Relaxed crystal structures

Cu2ZnSiTe2Se2 (C2), relaxed in HSE06:
{"group": "C2", "cell": {"a": 12.865, "b": 5.778, "c": 5.759, "beta": 115.73}, "sites": [["Cu", "4c", 0.2498, 0, 0.2785], ["Zn", "2a", 0, 0.4881, 0], ["Si", "2b", 0, 0.0251, 0.5], ["Te", "4c", 0.1304, 0.7685, 0.8663], ["Se", "4c", 0.121, 0.2429, 0.3834]]}

Cu2CdGeTe2S2 (C2), relaxed in HSE06:
{"group": "C2", "cell": {"a": 12.54, "b": 5.856, "c": 5.86, "beta": 116.04}, "sites": [["Cu", "4c", 0.25, 0, 0.3037], ["Cd", "2a", 0, 0.4841, 0], ["Ge", "2b", 0, 0.0388, 0.5], ["Te", "4c", 0.1412, 0.7824, 0.8688], ["S", "4c", 0.1265, 0.2424, 0.3953]]}

Cu2CdGeTe4 (I-42m), relaxed in HSE06:
{"group": "I-42m", "cell": {"a": 6.197, "c": 12.026}, "sites": [["Cd", "2a", 0, 0, 0], ["Ge", "2b", 0, 0, 0.5], ["Cu", "4d", 0, 0.5, 0.25], ["Te", "8i", 0.2661, 0.2661, 0.1353]]}

Cu2ZnSiTe2Se2 (P1), relaxed in HSE06:
{"group": "P1", "cell": {"a": 5.822, "b": 5.811, "c": 7.072, "alpha": 115.18, "beta": 114.14, "gamma": 90.01}, "sites": [["Cu", "1a", 0.2459, 0.7791, 0.5005], ["Cu", "1a", 0.978, 0, 0], ["Zn", "1a", 0.746, 0.2253, 0.4994], ["Si", "1a", 0.5193, 0.4995, 0.9997], ["Te", "1a", 0.1392, 0.6225, 0.7517], ["Te", "1a", 0.3771, 0.3875, 0.2484], ["Se", "1a", 0.6189, 0.1386, 0.762], ["Se", "1a", 0.8617, 0.8552, 0.2374]]}
